Relaxed surfaces of PdTi3Zn2 (P4/mmm)

Miller indices refer to the conventional cell with roughly a = 2.8 Å, c = 11.7 Å. A slab's termination, or an adsorbate's site, needn't be the most stable one. Unless it was free, the lattice is the bulk crystal's, which may come from another functional.

A (105) slab (12 Pd, 36 Ti and 24 Zn atoms), relaxed in r2SCAN+rVV10:
72
Lattice="2.8121 0 0 0 36.4253 0 0 0 24.8358" pbc="T T F"
Ti 1.406 4.459 7.486
Zn 0 13.226 7.496
Ti 1.406 22.671 7.486
Zn 0 31.439 7.496
Pd 0 6.66 8.05
Ti 1.406 15.527 8.033
Pd 0 24.873 8.05
Ti 1.406 33.74 8.033
Ti 1.406 8.904 8.489
Ti 1.406 27.117 8.489
Zn 0 17.84 8.561
Zn 0 36.052 8.561
Ti 1.406 1.985 9.095
Zn 0 11.129 9.121
Ti 1.406 20.198 9.095
Zn 0 29.342 9.121
Pd 0 4.253 9.692
Pd 0 22.466 9.692
Ti 1.406 13.442 9.808
Ti 1.406 31.655 9.808
Ti 1.406 6.654 10.298
Ti 1.406 24.867 10.298
Zn 0 15.751 10.381
Zn 0 33.964 10.381
Zn 0 8.973 10.87
Ti 1.406 18.085 10.931
Zn 0 27.186 10.87
Ti 1.406 36.298 10.931
Pd 0 2.161 11.52
Pd 0 20.374 11.52
Ti 1.406 11.267 11.564
Ti 1.406 29.48 11.564
Ti 1.406 4.496 12.078
Ti 1.406 22.708 12.078
Zn 0 13.58 12.175
Zn 0 31.792 12.175
Zn 0 6.804 12.66
Zn 0 25.016 12.66
Ti 1.406 15.888 12.758
Ti 1.406 34.1 12.758
Pd 0 0.01 13.316
Ti 1.406 9.116 13.272
Pd 0 18.222 13.316
Ti 1.406 27.329 13.272
Ti 1.406 2.298 13.905
Ti 1.406 20.511 13.905
Zn 0 11.41 13.966
Zn 0 29.623 13.966
Zn 0 4.632 14.455
Ti 1.406 13.729 14.538
Zn 0 22.845 14.455
Ti 1.406 31.942 14.538
Ti 1.406 6.941 15.027
Ti 1.406 25.154 15.027
Pd 0 16.131 15.144
Pd 0 34.343 15.144
Ti 1.406 0.186 15.741
Zn 0 9.254 15.714
Ti 1.406 18.399 15.741
Zn 0 27.467 15.714
Zn 0 2.544 16.275
Ti 1.406 11.48 16.347
Zn 0 20.757 16.275
Ti 1.406 29.692 16.347
Ti 1.406 4.856 16.803
Pd 0 13.723 16.786
Ti 1.406 23.069 16.803
Pd 0 31.936 16.786
Zn 0 7.157 17.34
Ti 1.406 15.925 17.35
Zn 0 25.37 17.34
Ti 1.406 34.137 17.35

A (203) slab (8 Pd, 24 Ti and 16 Zn atoms, net moment 0.7 μB), relaxed in r2SCAN+rVV10 with the first 18 atoms held:
48
Lattice="2.8121 0 0 0 24.6409 0 0 0 24.6106" pbc="T T F"
Ti 1.406 0.373 10.655
Ti 1.406 8.578 10.652
Ti 1.406 16.796 10.654
Zn 0 6.29 11.315
Zn 0 14.499 11.313
Pd 0 22.715 11.314
Ti 1.406 3.994 11.975
Ti 1.406 12.212 11.976
Ti 1.406 20.417 11.973
Zn 0 1.697 12.634
Pd 0 9.913 12.635
Zn 0 18.13 12.636
Ti 1.406 7.615 13.294
Ti 1.406 15.833 13.296
Ti 1.406 24.051 13.297
Zn 0 5.328 13.957
Zn 0 13.536 13.955
Pd 0 21.753 13.956
Zn 0 3.735 7.415
Pd 0 11.906 7.429
Zn 0 20.064 7.508
Ti 1.406 1.438 7.994
Ti 1.406 9.682 8.114
Ti 1.406 17.734 8.108
Zn 0 7.214 8.633
Zn 0 15.382 8.66
Pd 0 23.847 8.696
Ti 1.406 13.125 9.334
Ti 1.406 21.544 9.307
Ti 1.406 4.941 9.409
Zn 0 2.648 10.043
Pd 0 10.88 10.036
Zn 0 19.134 10.036
Ti 1.406 11.254 14.641
Ti 1.406 3.001 14.664
Ti 1.406 19.484 14.658
Zn 0 0.637 15.313
Pd 0 8.916 15.305
Zn 0 17.176 15.255
Ti 1.406 6.696 15.905
Ti 1.406 14.949 15.884
Ti 1.406 22.971 15.921
Zn 0 4.434 16.586
Zn 0 12.661 16.57
Pd 0 20.665 16.569
Ti 1.406 2.084 17.098
Ti 1.406 10.291 17.102
Ti 1.406 18.422 17.214

A (221) slab (12 Pd, 36 Ti and 24 Zn atoms, net moment 0.7 μB), relaxed in r2SCAN+rVV10 with the first 26 atoms held:
72
Lattice="3.9769 0 0 1.9885 23.2369 0 0 0 26.4215" pbc="T T F"
Ti 1.988 9.266 11.147
Pd 3.977 11.193 11.312
Ti 1.988 13.12 11.478
Zn 3.977 15.035 11.642
Ti 1.988 16.96 11.808
Zn 3.977 18.885 11.973
Ti 1.988 20.799 12.137
Pd 3.977 22.726 12.303
Ti 3.977 1.417 12.468
Zn 1.988 3.331 12.633
Ti 3.977 5.256 12.798
Zn 1.988 7.181 12.964
Ti 3.977 9.096 13.128
Pd 1.988 11.023 13.294
Ti 3.977 12.95 13.459
Zn 1.988 14.865 13.623
Ti 3.977 16.79 13.789
Zn 1.988 18.714 13.954
Ti 3.977 20.629 14.119
Pd 1.988 22.556 14.284
Ti 1.988 1.246 14.45
Zn 3.977 3.161 14.614
Ti 1.988 5.086 14.779
Zn 3.977 7.011 14.945
Ti 1.988 8.926 15.109
Pd 3.977 10.853 15.275
Pd 3.977 11.69 7.429
Ti 1.988 13.416 7.514
Zn 3.977 15.376 7.781
Ti 1.988 17.305 7.9
Zn 3.977 19.233 8.085
Ti 1.988 21.285 8.169
Pd 3.977 23.059 8.421
Ti 3.977 1.613 8.472
Zn 1.988 3.656 8.736
Ti 3.977 5.603 8.895
Zn 1.988 7.527 9.09
Ti 3.977 9.564 9.131
Pd 1.988 11.34 9.334
Ti 3.977 13.265 9.481
Zn 1.988 15.198 9.671
Ti 3.977 17.131 9.825
Zn 1.988 19.073 9.987
Ti 3.977 20.972 10.137
Pd 1.988 22.895 10.352
Ti 1.988 1.589 10.464
Zn 3.977 3.489 10.636
Ti 1.988 5.423 10.806
Zn 3.977 7.366 10.98
Ti 1.988 12.77 15.473
Zn 3.977 14.667 15.626
Ti 1.988 16.611 15.787
Zn 3.977 18.552 15.95
Ti 1.988 20.455 16.123
Pd 3.977 22.384 16.234
Ti 3.977 1.074 16.449
Zn 1.988 2.976 16.601
Ti 3.977 4.927 16.776
Zn 1.988 6.848 16.916
Ti 3.977 8.803 17.124
Pd 1.988 10.616 17.229
Ti 3.977 12.404 17.463
Zn 1.988 14.501 17.525
Ti 3.977 16.441 17.695
Zn 1.988 18.388 17.849
Ti 3.977 20.431 18.115
Pd 1.988 22.222 18.165
Ti 1.988 0.753 18.416
Zn 3.977 2.812 18.499
Ti 1.988 4.731 18.689
Zn 3.977 6.721 18.82
Ti 1.988 8.638 18.995

A (101) slab (8 Pd, 24 Ti and 16 Zn atoms), relaxed in r2SCAN+rVV10 with the first 16 atoms held:
48
Lattice="2.8121 0 0 0 23.8251 0 0 0 24.7208" pbc="T T F"
Zn 0 2.419 10.993
Ti 1.406 8.374 10.992
Zn 0 14.332 10.993
Ti 1.406 20.286 10.992
Ti 1.406 0.22 11.906
Zn 0 6.174 11.905
Ti 1.406 12.132 11.906
Zn 0 18.086 11.905
Ti 1.406 3.965 12.815
Pd 0 9.921 12.815
Ti 1.406 15.877 12.815
Pd 0 21.834 12.815
Zn 0 1.756 13.726
Ti 1.406 7.71 13.725
Zn 0 13.668 13.726
Ti 1.406 19.622 13.725
Pd 0 11.274 7.415
Pd 0 23.186 7.415
Ti 1.406 5.291 7.511
Ti 1.406 17.204 7.511
Zn 0 2.984 8.238
Zn 0 14.896 8.238
Ti 1.406 9.13 8.318
Ti 1.406 21.043 8.318
Ti 1.406 0.813 9.167
Zn 0 6.899 9.153
Ti 1.406 12.726 9.167
Zn 0 18.812 9.153
Ti 1.406 4.622 10.02
Ti 1.406 16.535 10.02
Pd 0 10.587 10.115
Pd 0 22.499 10.115
Zn 0 5.533 14.565
Zn 0 17.445 14.565
Ti 1.406 11.49 14.693
Ti 1.406 23.403 14.693
Ti 1.406 3.346 15.462
Ti 1.406 15.258 15.462
Pd 0 9.219 15.591
Pd 0 21.132 15.591
Ti 1.406 7.05 16.417
Ti 1.406 18.963 16.417
Zn 0 1.225 16.495
Zn 0 13.137 16.495
Ti 1.406 10.776 17.237
Ti 1.406 22.688 17.237
Zn 0 4.796 17.284
Zn 0 16.709 17.284

A (203) slab (8 Pd, 24 Ti and 16 Zn atoms, net moment 0.1 μB), relaxed in r2SCAN+rVV10 with the first 18 atoms held:
48
Lattice="2.8121 0 0 0 24.6409 0 0 0 25.9267" pbc="T T F"
Ti 1.406 3.994 11.312
Ti 1.406 12.212 11.313
Ti 1.406 20.417 11.31
Zn 0 1.697 11.971
Pd 0 9.913 11.972
Zn 0 18.13 11.973
Ti 1.406 7.615 12.631
Ti 1.406 15.833 12.633
Ti 1.406 24.051 12.634
Zn 0 5.328 13.294
Zn 0 13.536 13.292
Pd 0 21.753 13.293
Ti 1.406 3.031 13.954
Ti 1.406 11.249 13.955
Ti 1.406 19.454 13.952
Zn 0 0.735 14.613
Pd 0 8.951 14.614
Zn 0 17.167 14.615
Ti 1.406 1.394 7.397
Pd 0 23.796 8.057
Zn 0 7.238 8.159
Ti 1.406 4.899 8.721
Ti 1.406 13.241 8.734
Ti 1.406 21.51 8.729
Zn 0 2.665 9.343
Zn 0 19.098 9.329
Pd 0 11.015 9.364
Ti 1.406 0.35 9.952
Ti 1.406 8.729 9.96
Ti 1.406 16.766 10.04
Zn 0 6.328 10.675
Zn 0 14.517 10.666
Pd 0 22.705 10.683
Ti 1.406 14.837 15.313
Ti 1.406 22.952 15.311
Ti 1.406 6.687 15.35
Zn 0 4.372 15.915
Zn 0 12.513 15.907
Pd 0 20.662 15.9
Ti 1.406 2.143 16.558
Ti 1.406 10.138 16.609
Ti 1.406 18.462 16.616
Zn 0 24.438 17.124
Pd 0 7.889 17.289
Zn 0 16.221 17.272
Ti 1.406 13.876 17.846
Ti 1.406 5.625 17.867
Zn 0 11.55 18.448

A (101) slab (8 Pd, 24 Ti and 16 Zn atoms), relaxed in r2SCAN+rVV10:
48
Lattice="2.8121 0 0 0 23.8251 0 0 0 24.7185" pbc="T T F"
Ti 1.406 1.635 7.393
Ti 1.406 13.548 7.393
Zn 0 7.526 7.478
Zn 0 19.439 7.478
Pd 0 11.334 8.193
Pd 0 23.246 8.193
Ti 1.406 5.292 8.343
Ti 1.406 17.205 8.343
Ti 1.406 9.183 9.101
Ti 1.406 21.095 9.101
Zn 0 3.113 9.191
Zn 0 15.025 9.191
Ti 1.406 0.827 9.976
Ti 1.406 12.739 9.976
Zn 0 6.93 10.122
Zn 0 18.842 10.122
Ti 1.406 4.704 10.995
Pd 0 10.502 10.979
Ti 1.406 16.617 10.995
Pd 0 22.415 10.979
Zn 0 2.411 11.83
Zn 0 14.324 11.83
Ti 1.406 8.376 11.982
Ti 1.406 20.288 11.982
Ti 1.406 0.218 12.736
Ti 1.406 12.13 12.736
Zn 0 6.182 12.888
Zn 0 18.094 12.888
Ti 1.406 3.889 13.724
Pd 0 10.004 13.74
Ti 1.406 15.802 13.724
Pd 0 21.916 13.74
Zn 0 1.664 14.596
Zn 0 13.576 14.596
Ti 1.406 7.766 14.742
Ti 1.406 19.679 14.742
Zn 0 5.48 15.528
Zn 0 17.393 15.528
Ti 1.406 11.323 15.617
Ti 1.406 23.236 15.617
Ti 1.406 3.301 16.376
Ti 1.406 15.214 16.376
Pd 0 9.172 16.526
Pd 0 21.085 16.526
Zn 0 1.067 17.24
Zn 0 12.98 17.24
Ti 1.406 6.958 17.325
Ti 1.406 18.871 17.325

A (201) slab (8 Pd, 24 Ti and 16 Zn atoms, net moment 0.3 μB), relaxed in r2SCAN+rVV10 with the first 18 atoms held:
48
Lattice="2.8121 0 0 0 23.3219 0 0 0 25.6346" pbc="T T F"
Zn 0 14.98 10.84
Ti 1.406 5.237 11.073
Zn 0 18.816 11.306
Ti 1.406 9.063 11.537
Pd 0 22.644 11.771
Ti 1.406 12.903 12.004
Zn 0 3.15 12.236
Ti 1.406 16.728 12.469
Zn 0 6.985 12.701
Ti 1.406 20.554 12.933
Pd 0 10.813 13.166
Ti 1.406 1.072 13.4
Zn 0 14.641 13.631
Ti 1.406 4.898 13.864
Zn 0 18.477 14.097
Ti 1.406 8.724 14.329
Pd 0 22.305 14.562
Ti 1.406 12.564 14.795
Ti 1.406 21.271 7.479
Pd 0 11.516 7.627
Ti 1.406 1.72 7.947
Zn 0 15.351 8.102
Ti 1.406 5.567 8.44
Zn 0 19.018 8.47
Ti 1.406 9.512 8.803
Pd 0 22.982 8.95
Ti 1.406 13.188 9.171
Zn 0 3.496 9.444
Ti 1.406 17.048 9.735
Zn 0 7.38 9.874
Ti 1.406 20.844 10.093
Pd 0 11.185 10.397
Ti 1.406 1.414 10.599
Zn 0 2.776 14.981
Ti 1.406 16.435 15.307
Zn 0 6.649 15.436
Ti 1.406 20.293 15.731
Pd 0 10.449 16.024
Ti 1.406 0.648 16.21
Zn 0 14.304 16.391
Ti 1.406 4.539 16.572
Zn 0 18.245 16.91
Ti 1.406 8.4 17.078
Pd 0 21.949 17.31
Ti 1.406 12.239 17.453
Zn 0 2.514 17.75
Ti 1.406 16.03 17.89
Zn 0 6.254 18.166

A (113) slab (12 Pd, 36 Ti and 24 Zn atoms), relaxed in r2SCAN+rVV10:
72
Lattice="3.9769 0 0 0 26.0451 0 0 0 25.3077" pbc="T T F"
Pd 0 12.267 7.549
Zn 0 3.382 7.592
Zn 0 20.805 7.57
Ti 0 0.664 8.277
Ti 1.988 5.173 8.326
Ti 1.988 13.824 8.255
Ti 0 17.998 8.258
Ti 1.988 22.699 8.324
Ti 0 9.644 8.401
Zn 1.988 19.812 8.971
Zn 1.988 2.455 9.06
Zn 0 6.901 9.117
Pd 1.988 11.206 9.149
Zn 0 15.459 9.142
Pd 0 24.229 9.161
Ti 1.988 17.226 9.946
Ti 0 4.293 10.03
Ti 1.988 8.561 9.987
Ti 0 12.896 10.043
Ti 0 21.606 10.018
Ti 1.988 25.908 9.96
Zn 0 1.61 10.843
Zn 0 18.949 10.805
Zn 1.988 5.958 10.919
Pd 0 10.291 10.929
Zn 1.988 14.611 10.91
Pd 1.988 23.258 10.899
Ti 1.988 20.634 11.708
Ti 1.988 3.315 11.785
Ti 0 7.65 11.796
Ti 1.988 12.003 11.849
Ti 0 16.33 11.754
Ti 0 25.039 11.753
Zn 1.988 0.696 12.618
Pd 1.988 9.364 12.644
Zn 1.988 18.045 12.621
Zn 0 5.039 12.69
Zn 0 13.736 12.687
Pd 0 22.416 12.664
Ti 0 2.421 13.523
Ti 0 19.778 13.459
Ti 1.988 24.13 13.512
Ti 1.988 6.741 13.555
Ti 0 11.146 13.6
Ti 1.988 15.45 13.553
Pd 0 8.523 14.408
Zn 0 17.169 14.397
Pd 1.988 21.49 14.379
Zn 0 25.823 14.388
Zn 1.988 4.126 14.465
Zn 1.988 12.831 14.503
Ti 1.988 1.442 15.277
Ti 0 5.872 15.348
Ti 1.988 10.175 15.29
Ti 1.988 18.884 15.265
Ti 0 23.219 15.321
Ti 0 14.554 15.362
Pd 1.988 7.551 16.147
Zn 0 3.281 16.248
Zn 1.988 16.322 16.166
Pd 0 20.574 16.159
Zn 1.988 24.879 16.19
Zn 0 11.969 16.337
Ti 1.988 22.136 16.906
Ti 0 0.563 16.982
Ti 1.988 5.072 17.031
Ti 0 9.081 16.984
Ti 1.988 13.783 17.05
Ti 0 17.956 17.052
Zn 1.988 2.353 17.716
Zn 1.988 10.975 17.738
Pd 1.988 19.514 17.758
